Relaxed point defects in Ba3Ho2O5Cl2 (I4/mmm)

Each is one defect in a periodic cell, named by the atoms that it adds and removes. Nearby atoms may have rearranged, and its site needn't be the most stable one. Unless it was free, the lattice is the bulk crystal's, which may come from another functional.

Ho in place of one O atom (Ba15Cl10Ho11O24, charge +1, atomic moments summing to 1.5 μB), loosely relaxed in r2SCAN:
60
Lattice="8.8052 -4.4026 0 -4.4026 -8.8052 0 -2.2013 -2.2013 -12.4336" pbc="T T T"
O -2.196 -11.02 -12.384
Ba 0.154 -8.843 -12.383
O 2.106 -6.818 -12.403
O -2.109 -6.423 -12.398
Ba -0.162 -4.349 -12.372
Ba -0.838 -13.321 -12.321
Ba -3.571 -8.728 -12.323
Ho 2.201 -10.976 -10.255
Ho 6.597 -6.623 -10.269
Ho -2.199 -11.011 -10.211
Ho 2.162 -6.684 -10.242
Ho -2.166 -6.53 -10.239
O 4.418 -10.92 -9.99
O -2.191 -8.781 -10.025
O 2.128 -8.849 -9.998
O 4.382 -6.686 -10.002
O -2.132 -4.357 -10.029
O 2.185 -4.431 -10.026
O -4.398 -11.043 -9.934
O -0.007 -10.973 -9.907
O -0.002 -6.604 -9.931
Ba 4.403 -8.806 -8.356
Ba -4.354 -8.787 -8.348
Ba -0.026 -8.818 -8.313
Ba 0.019 -4.391 -8.325
Ba 4.351 -4.416 -8.344
Cl 6.598 -6.572 -7.351
Cl -2.213 -11.009 -7.298
Cl 2.211 -11.036 -7.321
Cl -2.202 -6.569 -7.291
Cl 2.203 -6.636 -7.312
Cl -4.399 -8.784 -5.079
Cl 0 -8.807 -5.07
Cl 4.415 -8.823 -5.086
Cl -0.015 -4.393 -5.073
Cl 4.418 -4.403 -5.081
Ba 2.164 -6.59 -4.079
Ba 6.608 -6.599 -4.1
Ba 2.238 -2.214 -4.067
Ba 2.181 -11.017 -4.009
Ba -2.174 -6.595 -3.993
O -2.184 -8.844 -2.472
O 2.193 -8.765 -2.49
O 2.202 -4.405 -2.46
O 4.407 -11.004 -2.367
O 4.365 -6.592 -2.438
O 6.594 -4.491 -2.385
O -2.188 -4.307 -2.383
O 0.042 -2.21 -2.406
O 0.015 -11.023 -2.345
O -0.007 -6.593 -2.333
Ho -4.391 -8.891 -2.232
Ho 4.394 -8.71 -2.237
Ho 0.007 -8.811 -2.122
Ho 0.038 -4.368 -2.118
Ho 4.366 -4.44 -2.125
Ho 4.407 -10.986 -0.127
Ba 6.605 -6.614 -0.059
O -4.356 -8.821 -0.034
O 4.361 -8.752 -0.03

Ho in place of one O atom (Ba15Cl10Ho11O24, charge +3), loosely relaxed in r2SCAN:
60
Lattice="8.8052 -4.4026 0 -4.4026 -8.8052 0 -2.2013 -2.2013 -12.4336" pbc="T T T"
Ba 0.283 -12.031 -12.421
O 2.462 -10.779 -12.429
O -2.059 -10.604 -12.432
Ba -4.307 -8.789 -12.398
Ba -0.236 -8.523 -12.431
O 2.558 -4.541 -10.806
O 4.388 -6.744 -10.507
Ho 6.638 -6.627 -10.489
Ho -2.194 -10.988 -10.358
Ho -2.202 -6.613 -10.278
O -4.378 -11.147 -10.182
Ho 2.327 -10.942 -10.225
Ho 2.107 -6.795 -10.183
O 2.251 -13.222 -10.114
O 0.047 -10.954 -10.05
O -0.001 -6.56 -10.108
O -2.206 -8.827 -9.987
O -2.227 -4.395 -10.021
O 4.447 -11.001 -9.93
O 2.216 -8.845 -9.681
Ba 0.088 -13.196 -8.54
Ba -4.391 -8.834 -8.353
Ba -0.144 -4.393 -8.356
Ba -0.037 -8.911 -8.266
Ba 4.467 -8.844 -8.284
Cl -2.233 -11.186 -7.441
Cl 6.559 -6.568 -7.406
Cl 2.253 -6.423 -7.429
Cl 2.203 -11.124 -7.285
Cl -2.145 -6.649 -7.31
Cl 4.394 -8.914 -5.113
Cl -4.422 -8.804 -5.051
Cl 0.007 -4.431 -5.13
Cl -0.019 -9.002 -4.986
Cl 4.435 -4.236 -5.01
Ba 2.151 -6.697 -4.161
Ba -2.191 -6.65 -4.059
Ba 6.662 -6.635 -4.147
Ba 2.047 -2.208 -4.1
Ba 2.288 -11.022 -3.903
O 4.404 -6.65 -2.741
O -0.004 -6.63 -2.455
O -2.166 -4.393 -2.504
O 2.245 -8.765 -2.377
O -0.028 -2.201 -2.413
O 4.452 -11.033 -2.327
O -2.171 -8.975 -2.259
Ho 4.296 -4.597 -2.268
O 2.191 -4.366 -2.337
Ho 4.522 -8.75 -2.199
Ho -0.013 -4.413 -2.159
Ho 0.01 -8.79 -2.072
Ho -4.357 -8.837 -1.958
O 6.588 -4.558 -1.959
O 0.366 -11.157 -1.62
Ba 6.77 -6.926 -0.003
O 4.308 -4.933 -0.005
O -0.095 -4.51 -0.001
Ho 5.969 -3.678 -0.023
Ba 2.454 -2.268 -0.01

Ho in place of one O atom (Ba15Cl10Ho11O24, charge +5), relaxed in r2SCAN:
60
Lattice="8.8052 -4.4026 0 -4.4026 -8.8052 0 -2.2013 -2.2013 -12.4336" pbc="T T T"
O 1.67 -11.07 -12.317
O -6.11 -11.021 -12.321
Ho 2.107 -13.28 -11.876
O 5.153 -5.52 -10.559
O 3.37 -12.373 -10.444
Ho 2.151 -6.533 -10.366
Ho -2.216 -10.989 -10.29
Ho 2.06 -10.631 -10.267
Ho -1.987 -6.667 -10.339
O 2.809 -8.648 -10.193
Ho -2.046 -2.601 -10.228
O -2.667 -4.596 -10.1
O -2.333 -8.772 -10.002
O 2.299 -4.392 -10.009
O 0.077 -6.642 -9.917
O -4.386 -11.171 -9.766
O -0.009 -10.831 -9.813
Ba -0.017 -13.081 -8.321
Ba -4.356 -8.931 -8.244
Ba -0.113 -8.769 -8.186
Ba 0.173 -4.453 -8.181
Ba 4.431 -8.82 -8.055
Cl 2.296 -10.978 -7.434
Cl -2.273 -6.592 -7.379
Cl 2.349 -6.635 -7.409
Cl 6.512 -6.605 -7.416
Cl -2.177 -11.009 -7.276
Cl 0.017 -8.775 -5.097
Cl 4.454 -4.436 -5.066
Cl -4.46 -8.721 -4.965
Cl -0.054 -4.365 -5.038
Cl 4.437 -8.868 -4.907
Ba -2.215 -10.99 -4.114
Ba 2.137 -11.015 -4.085
Ba -2.159 -6.57 -4.067
Ba 2.215 -6.603 -4.119
Ba 6.602 -6.598 -3.992
O 2.181 -8.856 -2.506
O -2.193 -8.745 -2.544
O 2.198 -4.404 -2.468
O -0.077 -10.999 -2.388
O 0.055 -6.582 -2.379
Ho -0.016 -8.775 -2.26
O 4.37 -6.624 -2.163
O -2.219 -4.376 -2.204
Ho 0.024 -4.357 -2.152
Ho 4.368 -4.43 -2.177
O 6.62 -4.407 -2.217
O 0.038 -2.167 -2.201
Ho -4.336 -8.784 -2.051
Ho 4.342 -8.822 -2.014
O 4.429 -11.01 -1.67
Ba 1.473 -10.904 -0.255
Ba 2.228 -6.558 -0.333
Ba 2.177 -2.226 -0.332
Ba -1.552 -6.61 -0.193
Ba 6.612 -6.515 -0.227
O -0.042 -8.778 -0.041
O 0.198 -4.528 -0.006
O 4.238 -4.26 -0.029

Ho in place of one O atom (Ba15Cl10Ho11O24, charge -1, atomic moments summing to 3.2 μB), loosely relaxed in r2SCAN:
60
Lattice="8.8052 -4.4026 0 -4.4026 -8.8052 0 -2.2013 -2.2013 -12.4336" pbc="T T T"
O -2.196 -11.003 -12.383
O 2.124 -6.948 -12.411
O -2.132 -6.349 -12.405
Ba -0.766 -13.38 -12.278
Ba 4.397 -8.798 -12.348
Ba -3.662 -8.677 -12.311
Ho 2.2 -10.981 -10.32
Ho 2.139 -6.695 -10.263
Ho 6.599 -6.615 -10.324
Ho -2.152 -6.528 -10.257
Ho -2.203 -11.008 -10.229
O 4.43 -10.917 -9.996
O -2.213 -8.781 -9.991
O 4.365 -6.697 -10.025
O 2.197 -4.429 -9.97
O -4.395 -11.044 -9.915
O -0.015 -10.948 -9.888
O 2.155 -8.831 -9.884
O -0.005 -6.607 -9.868
O -2.157 -4.376 -9.933
Ba -4.361 -8.783 -8.353
Ba 4.353 -4.411 -8.352
Ba -0.019 -8.823 -8.315
Ba 4.401 -8.808 -8.349
Ba 0.008 -4.384 -8.335
Cl -2.215 -11.004 -7.282
Cl 2.211 -11.049 -7.291
Cl -2.207 -6.59 -7.266
Cl 2.213 -6.618 -7.292
Cl 6.587 -6.559 -7.33
Cl -4.389 -8.794 -5.105
Cl -0.002 -8.809 -5.072
Cl 4.409 -8.822 -5.119
Cl -0.001 -4.416 -5.102
Cl 4.409 -4.365 -5.106
Ba 2.184 -6.594 -4.081
Ba 6.609 -6.6 -4.089
Ba 2.226 -2.205 -4.059
Ba 2.203 -11.007 -3.977
Ba -2.195 -6.602 -3.975
O 4.358 -6.592 -2.562
O 4.407 -11 -2.468
O 2.193 -8.711 -2.485
O 2.203 -4.403 -2.461
O -2.169 -4.333 -2.465
O 0.067 -2.211 -2.497
O -2.18 -8.874 -2.445
O 6.579 -4.476 -2.447
O 0.012 -11.029 -2.327
O -0.007 -6.589 -2.324
Ho -4.42 -8.843 -2.17
Ho 4.428 -8.751 -2.173
Ho 0.012 -8.811 -2.1
Ho 4.376 -4.467 -2.116
Ho 0.027 -4.351 -2.116
Ho 4.375 -10.984 -0.094
Ba 2.357 -6.757 -0.056
Ba 2.018 -2.079 -0.066
O 4.479 -8.438 -0.025
O 0.018 -0.304 -0.026

Ho in place of one O atom (Ba15Cl10Ho11O24, charge -3, atomic moments summing to 3.2 μB), loosely relaxed in r2SCAN:
60
Lattice="8.8052 -4.4026 0 -4.4026 -8.8052 0 -2.2013 -2.2013 -12.4336" pbc="T T T"
O -2.309 -10.97 -12.428
O 2.253 -10.816 -12.428
Ba 4.885 -9.636 -12.427
Ba 0.216 -4.412 -12.409
Ba 0.213 -12.614 -12.311
Ho 6.611 -6.631 -10.569
Ho -2.214 -10.983 -10.306
Ho 2.285 -10.9 -10.274
Ho -2.062 -6.653 -10.319
Ho 2.121 -6.621 -10.278
O 2.232 -13.142 -10.087
O 4.385 -6.509 -10.077
O 0.025 -10.992 -10.025
O -4.4 -10.949 -10.025
O -2.141 -4.426 -9.979
O 2.118 -4.378 -9.987
O 4.463 -10.993 -9.945
O -2.174 -8.81 -9.941
O 2.112 -8.779 -9.726
O -0.006 -6.602 -9.707
Ba 0.043 -13.216 -8.472
Ba 4.475 -8.745 -8.46
Ba -4.431 -8.794 -8.426
Ba -0.039 -4.346 -8.362
Ba -0.009 -8.814 -8.278
Cl -2.204 -11.011 -7.32
Cl 2.222 -11.029 -7.272
Cl -2.241 -6.61 -7.251
Cl 6.592 -6.55 -7.275
Cl 2.278 -6.533 -7.307
Cl -4.418 -8.773 -5.157
Cl -0.061 -4.408 -5.164
Cl 4.465 -4.342 -5.19
Cl 0.028 -8.813 -5.096
Cl 4.409 -8.836 -5.141
Ba 2.196 -6.618 -4.162
Ba -2.25 -10.957 -4.096
Ba -2.224 -6.611 -4.001
Ba 6.649 -6.558 -3.97
Ba 2.241 -11.029 -3.938
O 4.283 -6.593 -2.658
O 2.184 -4.419 -2.746
O -0.114 -10.987 -2.531
O 0.049 -6.623 -2.462
O -2.143 -4.408 -2.469
O 0.057 -2.231 -2.48
O 4.45 -10.961 -2.38
O -2.196 -8.757 -2.406
O 6.581 -4.356 -2.406
O 2.225 -8.819 -2.312
Ho 4.31 -4.391 -2.192
Ho -0.012 -8.81 -2.117
Ho 4.476 -8.738 -2.139
Ho 0.13 -4.446 -2.123
Ho -4.393 -8.844 -1.89
Ba 2.329 -6.608 -0.089
Ba -2.27 -6.825 -0.005
Ho 6.369 -4.652 -0.034
O 3.912 -4.58 -0.021
O 0.669 -4.432 -0.005

Ho in place of one O atom (Ba15Cl10Ho11O24, charge +2, atomic moments summing to 0.7 μB), loosely relaxed in r2SCAN:
60
Lattice="8.8052 -4.4026 0 -4.4026 -8.8052 0 -2.2013 -2.2013 -12.4336" pbc="T T T"
Ba -0.871 -13.287 -12.359
O -2.194 -11.018 -12.398
Ba 0.178 -8.813 -12.408
Ba -3.486 -8.745 -12.365
O 2.087 -6.758 -12.408
O -2.083 -6.461 -12.405
Ba -0.184 -4.382 -12.397
Ho -2.202 -11.008 -10.219
Ho 2.201 -10.927 -10.237
Ho 2.159 -6.668 -10.246
Ho 6.592 -6.678 -10.245
Ho -2.161 -6.545 -10.243
O 2.166 -4.423 -10.051
O -4.411 -10.998 -9.952
O 4.408 -10.973 -9.994
O -2.17 -8.788 -10.042
O 2.147 -8.828 -9.988
O 4.39 -6.642 -9.988
O -2.155 -4.381 -10.006
O 0.002 -11.014 -9.933
O -0.002 -6.605 -9.92
Ba -4.366 -8.783 -8.337
Ba -0.024 -8.806 -8.298
Ba 4.399 -8.813 -8.32
Ba 0.019 -4.404 -8.309
Ba 4.363 -4.419 -8.337
Cl 6.6 -6.563 -7.351
Cl -2.213 -11.008 -7.307
Cl 2.201 -11.048 -7.327
Cl -2.205 -6.581 -7.29
Cl 2.204 -6.628 -7.31
Cl -4.399 -8.771 -5.067
Cl -0.002 -8.806 -5.073
Cl 4.413 -8.84 -5.07
Cl -0.013 -4.391 -5.077
Cl 4.416 -4.403 -5.085
Ba 2.163 -6.591 -4.093
Ba 6.605 -6.604 -4.112
Ba 2.244 -2.212 -4.079
Ba 2.17 -11.016 -4.016
Ba -2.169 -6.593 -4.008
O -2.192 -8.822 -2.475
O 2.197 -8.784 -2.487
O 2.203 -4.404 -2.479
O 4.371 -6.59 -2.408
O 6.596 -4.477 -2.399
O -2.191 -4.327 -2.385
O 0.034 -2.212 -2.387
O 0 -11.02 -2.317
O 0.011 -6.593 -2.316
O 4.401 -11.005 -2.247
Ho -4.394 -8.908 -2.22
Ho 4.392 -8.696 -2.226
Ho 0.005 -8.809 -2.146
Ho 0.045 -4.367 -2.132
Ho 4.362 -4.438 -2.137
Ho 4.395 -10.995 -0.128
Ba 6.607 -6.609 -0.121
O -4.376 -8.803 -0.012
O 4.379 -8.784 -0.011

Ho in place of one O atom (Ba15Cl10Ho11O24, charge +4, atomic moments summing to 0.4 μB), loosely relaxed in r2SCAN:
60
Lattice="8.8052 -4.4026 0 -4.4026 -8.8052 0 -2.2013 -2.2013 -12.4336" pbc="T T T"
O -6.041 -10.946 -12.355
O -1.974 -6.695 -12.414
O 2.016 -11.212 -12.299
Ho 1.758 -13.471 -12.045
O 4.739 -5.977 -10.854
Ho 2.282 -6.525 -10.393
Ho -2.163 -10.919 -10.265
Ho -1.955 -6.592 -10.296
O 2.651 -13.088 -10.16
Ho 2.233 -10.818 -10.244
Ho -1.911 -2.353 -10.153
O 2.707 -8.7 -10.147
O 2.326 -4.339 -10.068
O -2.272 -8.726 -9.996
O -2.289 -4.422 -10.017
O 0.108 -10.842 -9.941
O 0.151 -6.617 -9.916
O -4.264 -11.079 -9.68
Ba 0.101 -13.094 -8.437
Ba -4.281 -8.849 -8.184
Ba 0.066 -8.742 -8.247
Ba 0.235 -4.439 -8.213
Ba 4.527 -8.856 -8.129
Cl 2.325 -10.965 -7.362
Cl 2.47 -6.593 -7.42
Cl 6.539 -6.567 -7.365
Cl -2.022 -10.99 -7.297
Cl -2.124 -6.571 -7.327
Cl 0.053 -8.763 -5.125
Cl 4.472 -4.422 -5.091
Cl -0.036 -4.333 -5.073
Cl 4.387 -8.847 -4.957
Cl -4.497 -8.747 -4.992
Ba -2.188 -10.995 -4.142
Ba 2.197 -6.597 -4.101
Ba -2.178 -6.528 -4.123
Ba 2.152 -10.999 -3.991
Ba 6.574 -6.61 -3.97
O -2.22 -8.728 -2.66
O 2.167 -4.404 -2.502
O -0.135 -10.976 -2.372
O 2.145 -8.811 -2.379
O -0.02 -6.554 -2.396
O -2.23 -4.425 -2.327
Ho -0.081 -8.697 -2.242
O 4.339 -6.622 -2.213
Ho 4.334 -4.438 -2.185
O 6.598 -4.409 -2.204
O 0.015 -2.168 -2.168
Ho -4.315 -8.806 -2.134
Ho -0.002 -4.363 -2.131
Ho 4.376 -8.812 -2.003
O 4.285 -11.033 -1.838
Ba 1.212 -10.825 -0.243
Ba 2.252 -6.57 -0.227
Ba 2.048 -2.289 -0.24
Ba -1.684 -6.494 -0.051
O -0.128 -8.65 -0.018
Ba 6.672 -6.29 -0.035
O 4.151 -4.279 -0.049

Ho in place of one O atom (Ba15Cl10Ho11O24, charge -2, atomic moments summing to 2.5 μB), loosely relaxed in r2SCAN:
60
Lattice="8.8052 -4.4026 0 -4.4026 -8.8052 0 -2.2013 -2.2013 -12.4336" pbc="T T T"
Ba 0.083 -12.555 -12.403
O 2.256 -10.954 -12.43
O -2.313 -10.888 -12.43
Ba -4.559 -8.973 -12.417
Ho 6.603 -6.631 -10.437
Ho -2.229 -10.958 -10.313
Ho 2.263 -10.946 -10.27
Ho -2.068 -6.652 -10.3
Ho 2.149 -6.618 -10.272
O 0.014 -11.003 -10.097
O -4.42 -10.942 -10.068
O 2.126 -4.373 -10.062
O 2.238 -13.16 -10.005
O 4.457 -11.017 -9.985
O 4.393 -6.528 -10.036
O -2.17 -8.802 -9.904
O -2.145 -4.436 -9.942
O 2.111 -8.799 -9.802
O 0.012 -6.615 -9.752
Ba 0.03 -13.206 -8.462
Ba -4.425 -8.789 -8.384
Ba 4.452 -8.781 -8.442
Ba -0.023 -4.362 -8.362
Ba -0.002 -8.819 -8.286
Cl -2.2 -11.028 -7.327
Cl 2.205 -11.019 -7.282
Cl -2.228 -6.605 -7.261
Cl 6.588 -6.57 -7.285
Cl 2.273 -6.542 -7.31
Cl -0.033 -4.392 -5.167
Cl 4.468 -4.337 -5.165
Cl -4.412 -8.79 -5.14
Cl 0.016 -8.835 -5.091
Cl 4.396 -8.829 -5.145
Ba 2.207 -6.616 -4.16
Ba -2.22 -10.977 -4.078
Ba 2.225 -11.014 -3.958
Ba -2.22 -6.596 -4.039
Ba 6.642 -6.582 -3.999
O 2.211 -4.42 -2.686
O 4.303 -6.607 -2.62
O 0.046 -6.607 -2.527
O -2.149 -4.416 -2.454
O 0.059 -2.238 -2.496
O -0.084 -10.983 -2.383
O 4.446 -10.969 -2.449
O -2.216 -8.758 -2.364
O 6.594 -4.345 -2.411
O 2.216 -8.812 -2.304
Ho 4.462 -8.761 -2.156
Ho 4.35 -4.416 -2.179
Ho -0.025 -8.764 -2.113
Ho 0.128 -4.452 -2.14
Ho -4.399 -8.834 -2.002
Ba 7.046 -7.46 -0.007
Ba 2.35 -6.545 -0.028
Ho 6.503 -4.586 -0.008
O 0.615 -4.455 -0.004
O 4.033 -4.488 -0.01
Ba 2.399 -2.233 -0.009

Ho in place of one O atom (Ba15Cl10Ho11O24, charge -4, atomic moments summing to 2.5 μB), relaxed in r2SCAN:
60
Lattice="8.8052 -4.4026 0 -4.4026 -8.8052 0 -2.2013 -2.2013 -12.4336" pbc="T T T"
O -2.256 -10.935 -12.427
O 2.229 -10.798 -12.426
Ba 4.874 -9.697 -12.425
Ba 0.221 -12.593 -12.275
Ho 6.617 -6.649 -10.587
Ho -2.073 -6.648 -10.404
Ho -2.21 -10.978 -10.298
Ho 2.285 -10.895 -10.272
Ho 2.108 -6.626 -10.287
O 2.23 -13.145 -10.092
O 4.377 -6.519 -10.091
O 0.023 -11 -9.986
O -4.389 -10.936 -10.015
O -2.169 -4.426 -9.958
O 2.122 -4.378 -9.981
O 4.447 -10.973 -9.897
O -2.163 -8.807 -9.929
O 2.094 -8.78 -9.705
O -0.02 -6.621 -9.698
Ba 0.046 -13.237 -8.481
Ba 4.469 -8.739 -8.465
Ba -4.43 -8.783 -8.434
Ba -0.062 -4.346 -8.387
Ba -0.029 -8.813 -8.275
Cl -2.214 -11.02 -7.304
Cl 2.203 -11.037 -7.254
Cl 2.262 -6.528 -7.299
Cl 6.592 -6.549 -7.261
Cl -2.242 -6.61 -7.225
Cl -4.408 -8.768 -5.167
Cl 4.381 -8.849 -5.158
Cl -0.062 -4.411 -5.192
Cl 4.448 -4.345 -5.199
Cl 0.019 -8.819 -5.107
Ba 2.182 -6.614 -4.161
Ba 2.126 -2.161 -4.085
Ba -2.224 -6.603 -3.987
Ba 6.65 -6.557 -3.969
Ba 2.242 -11.047 -3.919
O 4.276 -6.598 -2.693
O 2.173 -4.432 -2.745
O -0.131 -10.99 -2.564
O 0.058 -6.629 -2.49
O -2.157 -4.388 -2.521
O 0.046 -2.238 -2.484
O 4.455 -10.967 -2.379
O -2.185 -8.761 -2.378
O 6.58 -4.372 -2.405
O 2.228 -8.832 -2.333
Ho 4.306 -4.406 -2.191
Ho 0.004 -8.807 -2.124
Ho 4.476 -8.733 -2.135
Ho 0.115 -4.452 -2.039
Ho -4.39 -8.856 -1.867
Ba 2.29 -6.598 -0.074
Ba -2.235 -6.865 -0.001
Ho 6.342 -4.669 -0.04
O 3.924 -4.636 -0.019
O 0.885 -4.218 -0.007
Ba 2.48 -2.194 -0.049

Ho in place of one Cl atom (Ba15Cl9Ho11O25, charge +2), loosely relaxed in r2SCAN:
60
Lattice="8.8052 -4.4026 0 -4.4026 -8.8052 0 -2.2013 -2.2013 -12.4336" pbc="T T T"
O -2.545 -11.087 -12.399
O -6.311 -11.046 -12.407
O -2.069 -6.518 -12.38
Ba -0.096 -4.38 -12.379
Ba -4.309 -8.837 -12.328
Ba -0.054 -8.829 -12.264
Ba 4.52 -8.799 -12.328
Ho 2.215 -6.655 -10.47
Ho 2.248 -10.925 -10.434
O 2.198 -13.151 -10.277
Ho -2.262 -11.043 -10.311
O -0.006 -11.006 -10.345
Ho -2.143 -6.618 -10.281
Ho 6.638 -6.581 -10.317
O 4.437 -10.985 -10.175
O -2.202 -8.828 -10.151
O 4.418 -6.642 -10.185
O 2.185 -4.458 -10.117
O -2.142 -4.393 -10.063
O 0.053 -6.662 -9.989
O 2.208 -8.789 -9.921
O -4.423 -10.976 -9.827
Ba 0.029 -13.134 -8.655
Ba 4.454 -8.875 -8.525
Ba -4.411 -8.786 -8.365
Ba 0.023 -8.826 -8.386
Ba 0.002 -4.411 -8.375
Cl -2.167 -11.014 -7.377
Cl 2.195 -11.033 -7.445
Cl -2.162 -6.644 -7.346
Cl 2.34 -6.58 -7.237
Ho 4.414 -6.569 -5.606
Cl 4.45 -4.029 -5.351
Cl 4.319 -9.145 -5.274
Cl -0.006 -8.892 -5.096
Cl -4.323 -8.675 -5.097
Cl 0.06 -4.45 -5.115
Ba 2.207 -11.02 -3.96
Ba -2.172 -6.588 -4.018
Ba 7.099 -6.553 -3.973
Ba 2.221 -2.207 -4.049
Ba 1.798 -6.699 -3.856
O 4.468 -6.602 -3.447
O -2.19 -8.796 -2.556
O 2.222 -4.551 -2.469
O 6.665 -4.457 -2.385
O -2.15 -4.253 -2.427
O 0.005 -11.111 -2.33
O 4.421 -10.893 -2.254
O 0.183 -2.18 -2.278
O 2.186 -8.775 -2.244
Ho 4.468 -8.703 -2.198
O -0.129 -6.628 -2.19
Ho 4.418 -4.488 -2.196
Ho -0.085 -8.888 -2.027
Ho -4.311 -8.737 -2.049
Ho 0.043 -4.401 -2.011
O 4.461 -8.386 -0.119
O 4.36 -4.885 -0.13
Ba 2.337 -10.827 -0.031

Ho in place of one Cl atom (Ba15Cl9Ho11O25, charge +4), loosely relaxed in r2SCAN:
60
Lattice="8.8052 -4.4026 0 -4.4026 -8.8052 0 -2.2013 -2.2013 -12.4336" pbc="T T T"
O 6.341 -6.587 -12.367
Ho 2.21 -10.948 -10.459
Ho -2.274 -11.047 -10.385
Ho -2.217 -6.642 -10.397
Ho 2.065 -6.621 -10.446
Ho 6.663 -6.585 -10.257
O 2.068 -13.178 -10.154
O -0.016 -10.862 -10.216
O -2.224 -8.852 -10.171
O 0 -6.624 -10.168
O 4.391 -11.138 -10.075
O -2.378 -4.397 -10.149
O -4.468 -11.07 -9.956
O 2.429 -8.725 -10.014
O 2.332 -4.491 -9.979
Ba 0.028 -12.854 -8.537
Ba 4.436 -9.142 -8.469
Ba -4.408 -8.806 -8.413
Ba -0.037 -8.833 -8.421
Ba -0.007 -4.432 -8.418
O 5.606 -6.573 -8.058
Cl -2.247 -10.979 -7.382
Cl -2.121 -6.669 -7.394
Cl 2.185 -10.981 -7.348
Cl 2.278 -6.624 -7.312
Ho 4.621 -6.583 -6.345
Cl 4.523 -8.884 -5.266
Cl 4.46 -4.292 -5.294
Cl -4.399 -8.801 -5.169
Cl 0.008 -4.391 -5.171
Cl 0.005 -8.819 -5.125
Ba 2.222 -10.991 -4.078
Ba -2.174 -6.659 -4.052
Ba 2.175 -2.176 -4.089
Ba 2.041 -6.61 -3.907
Ba 6.865 -6.575 -3.901
O 4.453 -6.579 -2.845
O -0.004 -11.067 -2.484
O -2.173 -4.388 -2.485
O 6.628 -4.371 -2.545
O 4.419 -10.94 -2.401
O -2.247 -8.869 -2.35
O 2.197 -8.782 -2.323
O -0.022 -6.642 -2.31
O 2.218 -4.409 -2.34
Ho -0.052 -8.875 -2.153
Ho 4.433 -8.72 -2.183
O 0.005 -2.181 -2.246
Ho -4.431 -8.718 -2.052
Ho 0.004 -4.429 -2.133
Ho 4.445 -4.448 -2.132
Ba 2.106 -2.163 -0.268
Ba 2.179 -10.949 -0.23
O 4.59 -8.637 -0.094
Ba -2.243 -6.426 -0.099
O -0.062 -8.953 -0.04
Ba 1.907 -6.76 -0.019
Ba 6.713 -6.647 -0.046
O -0.112 -4.485 -0.045
O 4.785 -4.405 -0.031

Ho in place of one Cl atom (Ba15Cl9Ho11O25, charge -2), loosely relaxed in r2SCAN:
60
Lattice="8.8052 -4.4026 0 -4.4026 -8.8052 0 -2.2013 -2.2013 -12.4336" pbc="T T T"
Ba 0.104 -8.857 -12.369
O 1.881 -6.376 -12.424
Ba -0.102 -4.315 -12.365
Ba -0.029 -13.331 -12.305
Ba -4.448 -8.837 -12.3
Ba 4.392 -8.751 -12.215
O -2.219 -4.442 -10.735
O -4.348 -11.029 -10.577
Ho -2.156 -10.996 -10.4
Ho 2.16 -11.05 -10.35
Ho -2.188 -6.652 -10.401
O 4.386 -10.993 -10.332
O 2.165 -8.8 -10.328
O 4.359 -6.676 -10.295
Ho 2.11 -6.551 -10.335
Ho 6.624 -6.611 -10.295
O 2.28 -4.377 -10.091
O 2.184 -13.209 -9.897
O 0.015 -10.947 -9.917
O -2.236 -8.835 -9.949
O -0.044 -6.622 -9.943
Ba -4.421 -8.821 -8.379
Ba -0.047 -8.794 -8.372
Ba 4.347 -8.78 -8.423
Ba -0.067 -4.275 -8.353
Ba -0.062 -13.153 -8.295
Cl 2.18 -6.657 -7.37
Cl -2.293 -6.618 -7.373
Cl -2.206 -11.017 -7.305
Cl 2.262 -10.922 -7.337
Ho 6.825 -6.905 -6.84
Cl -0.062 -8.829 -5.165
Cl 4.62 -8.694 -5.129
Cl -4.447 -8.961 -5.039
Cl 4.399 -4.407 -5.025
Cl -0.19 -4.223 -5.05
Ba 2.178 -11.034 -4.091
Ba -2.201 -6.611 -4.057
Ba 2.224 -6.605 -4.108
Ba 2.173 -2.174 -3.989
Ba 6.56 -6.583 -3.543
O 2.212 -8.818 -2.665
O 4.384 -11.004 -2.644
O 0.032 -6.614 -2.624
O 2.159 -4.393 -2.582
O -0.031 -10.969 -2.478
O -2.186 -8.759 -2.299
O -2.225 -4.468 -2.177
O 6.549 -4.324 -2.186
Ho 4.339 -8.878 -2.072
Ho 0.054 -8.779 -2.135
O 4.308 -6.608 -2.149
Ho 4.302 -4.336 -2.06
O 0.01 -2.19 -2.077
Ho -4.404 -8.722 -2.031
Ho 0.017 -4.479 -2.044
O 0.373 -8.705 -0.056
O 4.384 -12.733 -0.005
O 4.11 -9.123 -0.001
O 0.256 -4.878 -0.014
